Relaxed structures from a DFT study of the reaction O-Ru(C5H5)* + HCOOH → O-Ru(O2CH)* + CpH (co-reactant's ligand exchange; following O-H* + RuCp2 → O-Ru(C5H5)* + CpH; the grafted Ru is bonded to one O and one OH of the surface) on α-cristobalite SiO2(101) with 4.9 single silanols per nm²

They can include metastable forms and reference structures, such as a clean host or a free molecule. Learned potentials proposed many of the starting structures, and made any amorphous part.

A slab (C6H22O66RuSi32), relaxed in r2SCAN+rVV10 with the first 40 atoms held:
127
Lattice="12.8567 0 0 -2.0524 12.6918 0 0 0 25" pbc="T T F"
H 7.08 2.814 6
H 3.353 5.987 6
H -0.375 9.16 6
H 8.755 12.333 6
H 1.73 0.184 6.474
H 10.859 3.357 6.474
H 7.132 6.53 6.474
H 3.405 9.703 6.474
O 5.86 1.102 7.332
O 2.133 4.275 7.332
O 11.262 7.448 7.332
O 7.535 10.621 7.332
Si 6.589 2.542 7.355
Si 2.862 5.715 7.355
Si -0.866 8.888 7.355
Si 8.264 12.061 7.355
Si 2.254 0.295 7.843
O 9.267 0.518 7.774
Si 11.383 3.467 7.843
O 5.539 3.691 7.774
Si 7.656 6.64 7.843
O 1.812 6.864 7.774
Si 3.929 9.813 7.843
O 10.941 10.037 7.774
O 0 2.816 7.898
O 9.129 5.989 7.898
O 5.402 9.162 7.898
O 1.675 12.335 7.898
Si 5.232 0.017 8.345
O 2.383 1.84 8.29
Si 1.505 3.19 8.345
O 11.512 5.013 8.29
Si 10.634 6.363 8.345
O 7.785 8.186 8.29
Si 6.907 9.536 8.345
O 4.058 11.358 8.29
O 7.806 2.577 8.414
O 4.078 5.75 8.414
O 0.351 8.923 8.414
O 9.481 12.096 8.414
Si 9.103 1.717 8.857
O 10.405 2.674 8.864
Si 5.376 4.89 8.856
O 6.68 5.846 8.865
Si 1.653 8.071 8.861
O 2.959 9.017 8.861
Si 10.78 11.238 8.853
O -0.778 12.196 8.862
O 5.287 0.671 9.808
O 1.507 3.824 9.829
O 10.641 6.991 9.831
O 6.932 10.184 9.819
O 10.577 10.662 10.348
O 8.904 1.15 10.361
O 5.172 4.324 10.358
O 1.476 7.563 10.389
O 1.68 11.719 11.144
Si 4.539 0.424 11.21
O 5.453 8.522 11.219
Si 6.229 9.947 11.241
O -0.044 2.239 11.257
Si 0.814 3.615 11.266
O 9.148 5.36 11.264
Si 9.948 6.772 11.265
O 3.541 1.672 11.455
O 5.198 11.151 11.546
O -0.14 4.879 11.589
O 8.94 7.997 11.578
Si 9.321 1.357 11.915
Si 5.588 4.53 11.91
Si 1.886 7.839 11.938
Si 11.037 10.908 11.884
O 10.794 0.775 12.208
O 7.069 3.964 12.196
O -0.353 10.326 12.166
O -1.737 12.486 12.22
O 9.416 2.926 12.291
O 5.667 6.099 12.287
O 3.353 7.233 12.257
O 1.987 9.392 12.345
O 5.687 0.453 12.356
Si 12.345 1.166 12.389
O 1.964 3.578 12.406
Si 8.622 4.324 12.404
O 11.095 6.799 12.408
Si 4.926 7.524 12.39
O 7.375 9.978 12.385
Si 1.183 10.813 12.426
Si 3.29 2.686 12.689
Si -0.406 5.98 12.747
Si 8.708 9.122 12.723
Si 4.927 12.255 12.702
O 8.26 0.545 12.84
O 4.537 3.717 12.84
O 9.969 10.124 12.828
O 0.82 7.028 12.859
O 1.455 11.686 13.729
O 5.273 8.235 13.826
H 3.177 0.825 13.914
O -0.233 1.82 13.858
O 8.874 5.014 13.863
O 2.982 1.79 14.012
H 6.207 8.201 14.086
O 8.348 8.38 14.135
H 4.962 10.521 14.112
O 4.578 11.409 14.078
H 0.686 1.753 14.157
H 9.787 4.979 14.18
O -0.728 5.232 14.16
H -0.347 4.359 14.3
H 8.718 7.502 14.277
H 3.108 8.232 14.854
H 0.566 9.033 15.194
Ru 2.6 11.011 15.383
O 5.123 0.423 15.62
C 2.753 8.909 15.613
C 1.408 9.324 15.806
C 4.359 1.136 16.258
H 4.552 2.196 16.421
C 3.571 9.572 16.602
H 1.147 12.43 16.558
H 4.64 9.469 16.713
O 3.259 0.704 16.822
C 1.368 10.246 16.908
C 2.722 10.384 17.401
H 0.472 10.653 17.356
H 3.035 11.014 18.221

A slab (C6H22O66RuSi32), relaxed in r2SCAN+rVV10 with the first 40 atoms held:
127
Lattice="12.8567 0 0 -2.0524 12.6918 0 0 0 25" pbc="T T F"
H 7.08 2.814 6
H 3.353 5.987 6
H -0.375 9.16 6
H 8.755 12.333 6
H 1.73 0.184 6.474
H 10.859 3.357 6.474
H 7.132 6.53 6.474
H 3.405 9.703 6.474
O 5.86 1.102 7.332
O 2.133 4.275 7.332
O 11.262 7.448 7.332
O 7.535 10.621 7.332
Si 6.589 2.542 7.355
Si 2.862 5.715 7.355
Si -0.866 8.888 7.355
Si 8.264 12.061 7.355
Si 2.254 0.295 7.843
O 9.267 0.518 7.774
Si 11.383 3.467 7.843
O 5.539 3.691 7.774
Si 7.656 6.64 7.843
O 1.812 6.864 7.774
Si 3.929 9.813 7.843
O 10.941 10.037 7.774
O 0 2.816 7.898
O 9.129 5.989 7.898
O 5.402 9.162 7.898
O 1.675 12.335 7.898
Si 5.232 0.017 8.345
O 2.383 1.84 8.29
Si 1.505 3.19 8.345
O 11.512 5.013 8.29
Si 10.634 6.363 8.345
O 7.785 8.186 8.29
Si 6.907 9.536 8.345
O 4.058 11.358 8.29
O 7.806 2.577 8.414
O 4.078 5.75 8.414
O 0.351 8.923 8.414
O 9.481 12.096 8.414
Si 9.107 1.721 8.848
Si 10.774 11.237 8.847
O 10.408 2.677 8.863
Si 5.376 4.89 8.858
O 6.68 5.845 8.864
Si 1.65 8.069 8.86
O 2.959 9.014 8.863
O -0.775 12.188 8.866
O 5.307 0.651 9.819
O 1.54 3.814 9.834
O 10.667 7 9.825
O 6.903 10.161 9.836
O 10.508 10.665 10.332
O 8.933 1.151 10.35
O 5.18 4.317 10.359
O 1.446 7.544 10.377
Si 4.607 0.349 11.236
O 0.081 2.14 11.238
O 9.191 5.334 11.217
O 1.796 11.619 11.153
Si 0.889 3.545 11.28
Si 9.993 6.741 11.261
O 5.521 8.471 11.301
Si 6.279 9.901 11.298
O 3.571 1.556 11.525
O -0.113 4.763 11.631
O 8.982 7.947 11.609
O 5.25 11.092 11.676
Si 11.061 10.841 11.84
Si 9.414 1.375 11.879
Si 5.639 4.485 11.905
Si 1.909 7.751 11.92
O -0.328 10.204 11.942
O 10.873 0.748 12.146
O 7.132 3.912 12.131
O 3.378 7.121 12.137
O 9.528 2.939 12.261
O 5.712 6.041 12.329
O -1.668 12.399 12.25
O 5.751 0.382 12.385
Si 12.428 1.094 12.373
O 2.041 3.509 12.417
Si 8.674 4.305 12.364
O 11.149 6.733 12.394
Si 4.926 7.448 12.42
O 2.009 9.295 12.378
O 7.465 9.947 12.396
Si 1.169 10.694 12.354
Si 3.362 2.617 12.728
O 8.348 0.61 12.822
O 4.619 3.635 12.835
Si -0.373 5.893 12.759
Si 8.771 9.069 12.759
O 10.053 10.054 12.84
Si 5.055 12.28 12.753
O 0.868 6.924 12.855
O 1.269 11.557 13.693
O -0.185 1.76 13.844
O 8.894 5.008 13.821
O 5.089 8.119 13.894
H 3.192 0.792 13.972
O 3.088 1.762 14.091
H -0.767 8.74 14.14
H 0.724 1.698 14.169
H 9.795 4.96 14.169
O -0.709 5.18 14.187
H 5.989 8.23 14.222
O 8.451 8.354 14.185
H -0.363 4.291 14.323
H 8.732 7.438 14.292
O 4.941 11.678 14.278
H 4.348 10.925 14.392
C -0.512 9.111 15.12
H 6.53 0.12 15.458
Ru 0.816 10.708 15.501
H 10.835 10.726 15.46
H 1.311 7.927 15.664
C -1.176 10.162 15.824
C 0.584 8.677 15.939
O 6.067 0.836 15.977
O 2.401 11.994 16.018
C 4.849 0.442 16.226
H 4.218 1.225 16.651
C -0.52 10.339 17.097
C 0.554 9.41 17.174
H -0.786 11.069 17.846
H 1.258 9.314 17.986

A slab (C6H22O66RuSi32), relaxed in r2SCAN+rVV10 with the first 40 atoms held:
127
Lattice="12.8567 0 0 -2.0524 12.6918 0 0 0 25" pbc="T T F"
H 7.08 2.814 6
H 3.353 5.987 6
H -0.375 9.16 6
H 8.755 12.333 6
H 1.73 0.184 6.474
H 10.859 3.357 6.474
H 7.132 6.53 6.474
H 3.405 9.703 6.474
O 5.86 1.102 7.332
O 2.133 4.275 7.332
O 11.262 7.448 7.332
O 7.535 10.621 7.332
Si 6.589 2.542 7.355
Si 2.862 5.715 7.355
Si -0.866 8.888 7.355
Si 8.264 12.061 7.355
Si 2.254 0.295 7.843
O 9.267 0.518 7.774
Si 11.383 3.467 7.843
O 5.539 3.691 7.774
Si 7.656 6.64 7.843
O 1.812 6.864 7.774
Si 3.929 9.813 7.843
O 10.941 10.037 7.774
O 0 2.816 7.898
O 9.129 5.989 7.898
O 5.402 9.162 7.898
O 1.675 12.335 7.898
Si 5.232 0.017 8.345
O 2.383 1.84 8.29
Si 1.505 3.19 8.345
O 11.512 5.013 8.29
Si 10.634 6.363 8.345
O 7.785 8.186 8.29
Si 6.907 9.536 8.345
O 4.058 11.358 8.29
O 7.806 2.577 8.414
O 4.078 5.75 8.414
O 0.351 8.923 8.414
O 9.481 12.096 8.414
Si 1.643 8.059 8.838
Si 9.107 1.719 8.857
O 10.407 2.676 8.864
Si 5.377 4.894 8.86
O 6.682 5.846 8.863
O 2.949 9.014 8.868
Si 10.787 11.238 8.86
O -0.775 12.2 8.86
O 5.21 0.642 9.837
O 1.514 3.877 9.793
O 10.661 6.998 9.826
O 6.933 10.201 9.817
O 1.383 7.401 10.289
O 8.93 1.154 10.361
O 5.188 4.37 10.382
O 10.67 10.665 10.371
O 5.477 8.493 11.13
O 0.132 2.165 11.211
Si 0.848 3.617 11.228
O 9.204 5.333 11.243
Si 6.255 9.918 11.249
Si 4.6 0.462 11.322
Si 9.987 6.752 11.264
O 1.708 11.765 11.382
O -0.224 4.78 11.563
O 8.973 7.963 11.588
O 5.212 11.083 11.639
O 3.623 1.695 11.688
Si 1.889 7.625 11.801
Si 9.402 1.355 11.902
Si 5.646 4.585 11.926
Si -1.755 10.885 11.925
O 3.373 7.018 11.983
O 10.898 0.806 12.143
O 2.04 9.2 12.079
O 7.114 3.976 12.175
O 9.463 2.919 12.301
O 2.03 3.733 12.313
O 5.768 6.158 12.321
Si 4.879 7.498 12.257
O -0.289 10.297 12.285
O -1.663 12.455 12.288
O 5.811 0.439 12.39
Si 12.45 1.163 12.377
Si 8.67 4.317 12.397
O 11.139 6.778 12.403
O 7.399 9.896 12.391
Si 1.298 10.59 12.415
Si -0.41 5.885 12.734
Si 8.752 9.077 12.746
O 8.389 0.508 12.832
Si 3.3 2.851 12.789
O 0.875 6.873 12.811
O 10.004 10.1 12.821
Si 5.044 12.224 12.78
O 4.593 3.829 12.891
O 4.902 8.338 13.675
O -0.151 1.894 13.812
O 8.91 5.029 13.847
O 1.884 10.91 13.902
H 0.78 1.924 14.1
O -0.728 5.147 14.149
H 5.773 8.521 14.052
O 2.789 2.246 14.191
H 9.811 4.971 14.195
O 8.461 8.353 14.171
O 4.807 11.492 14.215
H -0.412 4.241 14.255
H 8.702 7.423 14.253
H 1.988 11.808 14.335
H 3.335 1.541 14.656
H 4.636 12.183 15.005
Ru 3.571 9.815 15.098
O 4.282 0.454 15.184
C 5.237 0.941 15.859
H 3.225 7.133 15.948
O 6.387 0.473 15.97
H 1.156 8.82 16.192
C 3.28 8.143 16.327
H 5.023 1.878 16.403
C 2.18 9.041 16.455
H 5.482 8.429 16.743
C 4.483 8.838 16.716
C 2.683 10.31 16.917
C 4.105 10.174 17.074
H 2.099 11.198 17.106
H 4.779 10.969 17.359

A slab (C6H22O66RuSi32), relaxed in r2SCAN+rVV10 with the first 40 atoms held:
127
Lattice="12.8567 0 0 -2.0524 12.6918 0 0 0 25" pbc="T T F"
H 7.08 2.814 6
H 3.353 5.987 6
H -0.375 9.16 6
H 8.755 12.333 6
H 1.73 0.184 6.474
H 10.859 3.357 6.474
H 7.132 6.53 6.474
H 3.405 9.703 6.474
O 5.86 1.102 7.332
O 2.133 4.275 7.332
O 11.262 7.448 7.332
O 7.535 10.621 7.332
Si 6.589 2.542 7.355
Si 2.862 5.715 7.355
Si -0.866 8.888 7.355
Si 8.264 12.061 7.355
Si 2.254 0.294 7.843
O 9.266 0.518 7.774
Si 11.383 3.467 7.843
O 5.539 3.691 7.774
Si 7.656 6.64 7.843
O 1.812 6.864 7.774
Si 3.929 9.813 7.843
O 10.942 10.037 7.774
O 0 2.816 7.898
O 9.129 5.989 7.898
O 5.402 9.162 7.898
O 1.675 12.335 7.898
Si 5.232 0.017 8.345
O 2.383 1.84 8.29
Si 1.505 3.19 8.345
O 11.512 5.013 8.29
Si 10.634 6.363 8.345
O 7.785 8.186 8.29
Si 6.907 9.536 8.345
O 4.058 11.358 8.29
O 7.806 2.577 8.414
O 4.078 5.75 8.414
O 0.351 8.923 8.414
O 9.48 12.096 8.414
Si 9.105 1.72 8.85
Si 5.381 4.893 8.842
Si 10.772 11.236 8.846
O 10.409 2.674 8.863
O 6.679 5.852 8.862
Si 1.652 8.066 8.854
O 2.951 9.024 8.864
O -0.774 12.184 8.868
O 1.552 3.805 9.838
O 10.69 7.019 9.816
O 6.917 10.198 9.817
O 5.228 0.61 9.851
O 8.899 1.155 10.346
O 5.22 4.285 10.326
O 10.51 10.634 10.319
O 1.485 7.501 10.363
O 9.285 5.311 11.202
O 5.454 8.568 11.235
Si 4.619 0.42 11.334
O 0.131 2.139 11.281
Si 0.918 3.549 11.299
Si 10.039 6.742 11.259
Si 6.271 9.966 11.275
O 1.738 11.718 11.397
O -0.1 4.763 11.629
O 8.993 7.918 11.608
O 3.643 1.659 11.68
O 5.283 11.178 11.66
Si 5.749 4.554 11.83
Si 11.046 10.805 11.832
Si 9.451 1.347 11.857
Si 1.971 7.694 11.896
O -0.342 10.141 11.94
O 10.911 0.687 12.005
O 7.211 3.922 12.084
O 5.873 6.133 12.122
O 3.446 7.091 12.148
O 9.603 2.91 12.244
O -1.634 12.36 12.22
Si 8.759 4.281 12.342
Si 5.004 7.474 12.343
O 2.061 9.259 12.31
O 5.8 0.433 12.435
Si 12.444 1.053 12.363
O 2.073 3.585 12.435
O 11.201 6.76 12.386
O 7.457 9.929 12.372
Si 1.144 10.58 12.378
Si 8.755 9.049 12.744
O 8.415 0.612 12.849
Si 3.447 2.817 12.802
O 4.698 3.841 12.82
Si -0.339 5.896 12.757
O 10.04 10.029 12.834
Si 5.096 12.306 12.815
O 0.931 6.898 12.851
O -0.218 1.66 13.847
O 8.962 4.982 13.803
O 5.243 8.056 13.838
O 1.136 11.146 13.919
H 6.162 8.187 14.113
H 9.857 4.927 14.165
O -0.683 5.198 14.189
O 8.396 8.323 14.159
H 0.367 11.78 14.232
O 3.286 2.211 14.298
H 8.7 7.415 14.271
O 4.976 11.68 14.3
H 0.369 1.098 14.405
H -0.274 4.344 14.37
H 4.186 11.175 14.537
H 2.873 7.973 14.685
H 4.101 2.005 14.761
O -0.562 12.616 15.014
C 2.686 8.499 15.605
Ru 1.851 10.467 15.826
H 4.598 9.603 15.927
C 2.103 0.199 16.075
H 0.574 7.959 16.108
C 3.603 9.364 16.271
C 1.482 8.483 16.37
O 1.06 12.286 16.526
H 1.735 1.041 16.681
C 1.681 9.297 17.545
C 2.995 9.843 17.484
H 3.439 10.523 18.194
H 0.941 9.503 18.304

A slab (CH16O66RuSi32), relaxed in r2SCAN+rVV10 with the first 40 atoms held:
116
Lattice="12.8567 0 0 -2.0524 12.6918 0 0 0 25" pbc="T T F"
H 7.08 2.814 6
H 3.353 5.987 6
H -0.375 9.16 6
H 8.755 12.333 6
H 1.73 0.184 6.474
H 10.859 3.357 6.474
H 7.132 6.53 6.474
H 3.405 9.703 6.474
O 5.86 1.102 7.332
O 2.133 4.275 7.332
O 11.262 7.448 7.332
O 7.535 10.621 7.332
Si 6.589 2.542 7.355
Si 2.862 5.715 7.355
Si -0.866 8.888 7.355
Si 8.264 12.061 7.355
Si 2.254 0.295 7.843
O 9.267 0.518 7.774
Si 11.383 3.467 7.843
O 5.539 3.691 7.774
Si 7.656 6.64 7.843
O 1.812 6.864 7.774
Si 3.929 9.813 7.843
O 10.941 10.037 7.774
O 0 2.816 7.898
O 9.129 5.989 7.898
O 5.402 9.162 7.898
O 1.675 12.335 7.898
Si 5.232 0.017 8.345
O 2.383 1.84 8.29
Si 1.505 3.19 8.345
O 11.512 5.013 8.29
Si 10.634 6.363 8.345
O 7.785 8.186 8.29
Si 6.907 9.536 8.345
O 4.058 11.358 8.29
O 7.806 2.577 8.414
O 4.078 5.75 8.414
O 0.351 8.923 8.414
O 9.481 12.096 8.414
Si 1.648 8.068 8.842
Si 9.107 1.72 8.853
O 10.407 2.676 8.863
Si 5.379 4.895 8.86
O 6.68 5.85 8.862
O 2.956 9.016 8.864
Si 10.783 11.236 8.856
O -0.777 12.198 8.861
O 5.232 0.647 9.826
O 1.519 3.834 9.826
O 10.64 7.014 9.82
O 6.939 10.143 9.832
O 1.421 7.489 10.328
O 8.929 1.148 10.356
O 5.203 4.371 10.382
O 10.617 10.653 10.352
Si 4.555 0.469 11.277
O 0.058 2.211 11.27
Si 0.845 3.626 11.274
O 9.157 5.395 11.251
Si 9.955 6.806 11.261
Si 6.263 9.982 11.278
O 1.669 11.786 11.349
O 5.447 8.585 11.368
O 5.262 11.236 11.48
O 3.59 1.729 11.568
O -0.158 4.852 11.595
O 8.952 8.028 11.588
Si 1.917 7.719 11.846
Si 9.406 1.39 11.887
Si 5.656 4.586 11.927
Si -1.755 10.875 11.888
O 3.37 7.043 12.051
O 2.144 9.312 12.131
O 10.869 0.778 12.16
O 9.5 2.961 12.233
O 7.122 3.975 12.195
O -0.293 10.254 12.158
O -1.654 12.454 12.224
O 5.765 6.154 12.331
O 5.757 0.512 12.368
Si 12.426 1.135 12.39
O 2 3.656 12.41
Si 8.678 4.342 12.394
O 11.112 6.817 12.391
Si 4.87 7.49 12.408
O 7.422 10.031 12.4
Si 1.243 10.681 12.482
Si 5.023 12.322 12.645
Si -0.406 5.98 12.738
Si 8.737 9.147 12.748
O 8.338 0.615 12.838
Si 3.331 2.803 12.751
O 0.845 6.999 12.81
O 10.022 10.123 12.833
O 4.59 3.813 12.867
O -0.194 1.775 13.867
O 8.944 4.997 13.86
O 4.876 8.12 13.942
O 1.673 11.06 13.96
O 4.769 11.366 13.961
O 2.99 2.037 14.147
Ru 3.25 9.664 14.09
H 0.712 1.734 14.2
H 9.861 4.978 14.168
O -0.753 5.267 14.16
O 8.378 8.43 14.162
H 3.434 1.203 14.342
H 5.729 8.346 14.34
H -0.267 4.473 14.402
H 8.777 7.575 14.351
H 4.617 11.754 14.828
O 2.118 8.312 15.174
O 3.546 9.655 16.127
C 2.67 8.738 16.229
H 2.404 8.327 17.209

A slab (CH16O66RuSi32), relaxed in r2SCAN+rVV10 with the first 40 atoms held:
116
Lattice="12.8567 0 0 -2.0524 12.6918 0 0 0 25" pbc="T T F"
H 7.08 2.814 6
H 3.353 5.987 6
H -0.375 9.16 6
H 8.755 12.333 6
H 1.73 0.184 6.474
H 10.859 3.357 6.474
H 7.132 6.53 6.474
H 3.405 9.703 6.474
O 5.86 1.102 7.332
O 2.133 4.275 7.332
O 11.262 7.448 7.332
O 7.535 10.621 7.332
Si 6.589 2.542 7.355
Si 2.862 5.715 7.355
Si -0.866 8.888 7.355
Si 8.264 12.061 7.355
Si 2.254 0.295 7.843
O 9.267 0.518 7.774
Si 11.383 3.467 7.843
O 5.539 3.691 7.774
Si 7.656 6.64 7.843
O 1.812 6.864 7.774
Si 3.929 9.813 7.843
O 10.941 10.037 7.774
O 0 2.816 7.898
O 9.129 5.989 7.898
O 5.402 9.162 7.898
O 1.675 12.335 7.898
Si 5.232 0.017 8.345
O 2.383 1.84 8.29
Si 1.505 3.19 8.345
O 11.512 5.013 8.29
Si 10.634 6.363 8.345
O 7.785 8.186 8.29
Si 6.907 9.536 8.345
O 4.058 11.358 8.29
O 7.806 2.577 8.414
O 4.078 5.75 8.414
O 0.351 8.923 8.414
O 9.481 12.096 8.414
Si 1.648 8.068 8.842
Si 9.107 1.72 8.853
O 10.407 2.676 8.863
Si 5.379 4.895 8.86
O 6.68 5.85 8.862
O 2.957 9.016 8.864
Si 10.783 11.236 8.856
O -0.777 12.198 8.861
O 5.233 0.647 9.826
O 1.518 3.834 9.826
O 10.639 7.014 9.82
O 6.939 10.144 9.832
O 1.421 7.489 10.328
O 8.929 1.148 10.355
O 5.203 4.371 10.382
O 10.617 10.651 10.352
Si 4.556 0.469 11.276
O 0.057 2.212 11.273
Si 0.845 3.627 11.275
O 9.157 5.395 11.253
Si 9.955 6.806 11.261
Si 6.264 9.982 11.277
O 1.67 11.787 11.348
O 5.449 8.585 11.368
O 5.262 11.235 11.479
O 3.591 1.729 11.568
O -0.157 4.853 11.597
O 8.951 8.028 11.589
Si 1.918 7.719 11.845
Si 9.407 1.389 11.887
Si 5.656 4.586 11.927
Si -1.755 10.874 11.887
O 3.371 7.043 12.05
O 2.145 9.312 12.13
O 10.869 0.777 12.16
O 9.501 2.96 12.232
O 7.122 3.975 12.195
O -0.292 10.254 12.157
O -1.653 12.453 12.221
O 5.766 6.154 12.333
O 5.757 0.511 12.369
Si 12.426 1.134 12.39
O 2.001 3.656 12.411
Si 8.679 4.34 12.394
O 11.112 6.818 12.391
Si 4.871 7.49 12.408
O 7.422 10.032 12.399
Si 1.244 10.681 12.479
Si 5.023 12.321 12.645
Si -0.406 5.982 12.738
Si 8.738 9.148 12.748
O 8.339 0.614 12.838
Si 3.332 2.803 12.751
O 0.847 7.002 12.81
O 10.023 10.123 12.833
O 4.591 3.813 12.868
O -0.195 1.769 13.869
O 8.945 4.993 13.861
O 4.874 8.12 13.942
O 1.675 11.06 13.958
O 4.77 11.365 13.96
O 2.992 2.036 14.147
Ru 3.25 9.664 14.09
H 0.712 1.73 14.201
H 9.862 4.974 14.17
O -0.753 5.273 14.162
O 8.378 8.433 14.162
H 3.437 1.202 14.34
H 5.727 8.346 14.341
H -0.253 4.493 14.417
H 8.781 7.581 14.356
H 4.62 11.753 14.828
O 2.117 8.314 15.175
O 3.548 9.655 16.127
C 2.67 8.74 16.231
H 2.404 8.33 17.21

A slab (CH16O66RuSi32), relaxed in r2SCAN+rVV10 with the first 40 atoms held:
116
Lattice="12.8567 0 0 -2.0524 12.6918 0 0 0 25" pbc="T T F"
H 7.08 2.814 6
H 3.353 5.987 6
H -0.375 9.16 6
H 8.755 12.333 6
H 1.73 0.184 6.474
H 10.859 3.357 6.474
H 7.132 6.53 6.474
H 3.405 9.703 6.474
O 5.86 1.102 7.332
O 2.133 4.275 7.332
O 11.262 7.448 7.332
O 7.535 10.621 7.332
Si 6.589 2.542 7.355
Si 2.862 5.715 7.355
Si -0.866 8.888 7.355
Si 8.264 12.061 7.355
Si 2.254 0.294 7.843
O 9.266 0.518 7.774
Si 11.383 3.467 7.843
O 5.539 3.691 7.774
Si 7.656 6.64 7.843
O 1.812 6.864 7.774
Si 3.929 9.813 7.843
O 10.942 10.037 7.774
O 0 2.816 7.898
O 9.129 5.989 7.898
O 5.402 9.162 7.898
O 1.675 12.335 7.898
Si 5.232 0.017 8.345
O 2.383 1.84 8.29
Si 1.505 3.19 8.345
O 11.512 5.013 8.29
Si 10.634 6.363 8.345
O 7.785 8.186 8.29
Si 6.907 9.536 8.345
O 4.058 11.358 8.29
O 7.806 2.577 8.414
O 4.078 5.75 8.414
O 0.351 8.923 8.414
O 9.48 12.096 8.414
Si 1.647 8.07 8.838
Si 9.106 1.718 8.854
O 10.407 2.676 8.863
Si 5.377 4.894 8.858
O 6.68 5.848 8.865
O 2.958 9.014 8.868
Si 10.783 11.238 8.854
O -0.776 12.198 8.86
O 5.239 0.632 9.835
O 1.539 3.839 9.821
O 10.6 7 9.835
O 7.001 10.147 9.823
O 1.396 7.511 10.333
O 8.926 1.135 10.351
O 5.174 4.363 10.372
O 10.628 10.659 10.353
O 0.056 2.213 11.237
Si 6.292 9.957 11.245
Si 4.574 0.418 11.287
Si 0.868 3.613 11.267
Si 9.991 6.803 11.32
O 5.505 8.54 11.288
O 1.68 11.732 11.318
O 9.22 5.38 11.366
O 5.268 11.197 11.407
O 3.616 1.671 11.611
O -0.12 4.845 11.597
O 8.992 8.016 11.708
Si 1.935 7.69 11.835
Si 9.41 1.348 11.884
Si 5.664 4.554 11.908
Si -1.757 10.903 11.887
O 3.406 7.05 11.977
O 10.887 0.75 12.13
O 7.125 3.919 12.108
O 2.124 9.274 12.226
O -0.305 10.255 12.182
O -1.614 12.481 12.211
O 9.491 2.91 12.257
O 5.783 6.121 12.321
Si 4.915 7.471 12.345
O 5.762 0.398 12.393
Si 12.432 1.145 12.364
O 2.022 3.613 12.401
Si 8.662 4.289 12.436
O 11.205 6.838 12.388
O 7.403 10.013 12.413
Si 1.229 10.678 12.481
Si 5.048 12.233 12.627
O 8.367 0.52 12.822
Si 3.352 2.772 12.769
Si -0.357 5.952 12.759
O 0.923 6.954 12.849
Si 8.75 9.179 12.816
O 10.003 10.201 12.837
O 4.608 3.786 12.864
O -0.202 1.81 13.835
O 4.853 8.156 13.844
O 8.764 4.846 13.946
Ru 3.329 9.774 14.029
O 1.695 11.07 13.95
O 4.8 11.299 13.96
H 0.693 1.747 14.194
O 3.001 2.043 14.18
O -0.673 5.233 14.177
H -0.378 4.325 14.304
H 9.614 5.143 14.284
H 5.638 8.489 14.325
O 8.502 8.494 14.254
H 3.497 1.259 14.438
H 5.545 10.86 14.47
H 8.007 8.984 14.922
O 6.112 9.781 15.55
O 3.9 9.841 15.979
C 5.112 9.767 16.326
H 5.28 9.69 17.409

A slab (CH16O66RuSi32), relaxed in r2SCAN+rVV10 with the first 40 atoms held:
116
Lattice="12.8567 0 0 -2.0524 12.6918 0 0 0 25" pbc="T T F"
H 7.08 2.814 6
H 3.353 5.987 6
H -0.375 9.16 6
H 8.755 12.333 6
H 1.73 0.184 6.474
H 10.859 3.357 6.474
H 7.132 6.53 6.474
H 3.405 9.703 6.474
O 5.86 1.102 7.332
O 2.133 4.275 7.332
O 11.262 7.448 7.332
O 7.535 10.621 7.332
Si 6.589 2.542 7.355
Si 2.862 5.715 7.355
Si -0.866 8.888 7.355
Si 8.264 12.061 7.355
Si 2.254 0.294 7.843
O 9.266 0.518 7.774
Si 11.383 3.467 7.843
O 5.539 3.691 7.774
Si 7.656 6.64 7.843
O 1.812 6.864 7.774
Si 3.929 9.813 7.843
O 10.942 10.037 7.774
O 0 2.816 7.898
O 9.129 5.989 7.898
O 5.402 9.162 7.898
O 1.675 12.335 7.898
Si 5.232 0.017 8.345
O 2.383 1.84 8.29
Si 1.505 3.19 8.345
O 11.512 5.013 8.29
Si 10.634 6.363 8.345
O 7.785 8.186 8.29
Si 6.907 9.536 8.345
O 4.058 11.358 8.29
O 7.806 2.577 8.414
O 4.078 5.75 8.414
O 0.351 8.923 8.414
O 9.48 12.096 8.414
Si 9.108 1.72 8.849
Si 1.643 8.066 8.835
O 10.407 2.678 8.862
Si 5.377 4.894 8.857
O 6.679 5.849 8.864
O 2.954 9.011 8.871
Si 10.783 11.238 8.854
O -0.774 12.196 8.861
O 5.242 0.609 9.847
O 1.552 3.848 9.815
O 10.623 7.007 9.829
O 6.966 10.15 9.832
O 8.94 1.13 10.34
O 1.36 7.472 10.309
O 5.185 4.352 10.368
O 10.625 10.663 10.355
O 0.13 2.158 11.208
Si 4.613 0.398 11.317
Si 0.894 3.582 11.259
O 9.227 5.388 11.338
Si 10.017 6.798 11.312
O 5.513 8.525 11.297
Si 6.303 9.943 11.28
O 1.735 11.698 11.371
O 5.292 11.174 11.542
O 3.629 1.633 11.642
O -0.141 4.771 11.603
O 9.031 8.015 11.7
Si 1.938 7.6 11.799
Si 9.455 1.368 11.858
Si 5.694 4.534 11.898
O 3.42 6.973 11.861
Si -1.743 10.88 11.886
O 10.926 0.748 12.091
O 7.159 3.9 12.083
O -0.289 10.218 12.148
O 9.558 2.934 12.207
O 2.117 9.184 12.193
O -1.584 12.45 12.238
Si 12.471 1.123 12.349
O 5.805 6.1 12.319
Si 4.902 7.427 12.313
O 5.799 0.411 12.419
O 2.052 3.607 12.387
Si 8.694 4.287 12.407
O 11.231 6.805 12.382
O 7.431 9.971 12.435
Si 1.247 10.596 12.461
Si 5.099 12.277 12.718
O 8.414 0.585 12.817
Si 3.377 2.765 12.773
Si -0.353 5.888 12.758
O 0.958 6.852 12.833
Si 8.783 9.15 12.834
O 10.032 10.177 12.849
O 4.647 3.76 12.859
O -0.181 1.819 13.809
O 4.744 8.104 13.8
O 8.79 4.835 13.921
O 1.721 10.907 13.961
Ru 3.157 9.492 14.083
O 4.883 11.504 14.133
H 0.708 1.755 14.184
O 3.008 2.083 14.202
O -0.682 5.182 14.179
H -0.416 4.264 14.297
H 9.64 5.127 14.266
O 8.584 8.459 14.272
H 5.451 8.512 14.445
H 3.576 1.388 14.55
H 5.638 11.024 14.504
H 7.915 8.787 14.886
O 6.01 9.282 15.551
O 3.842 9.696 16.014
C 5.054 9.576 16.33
H 5.288 9.756 17.388
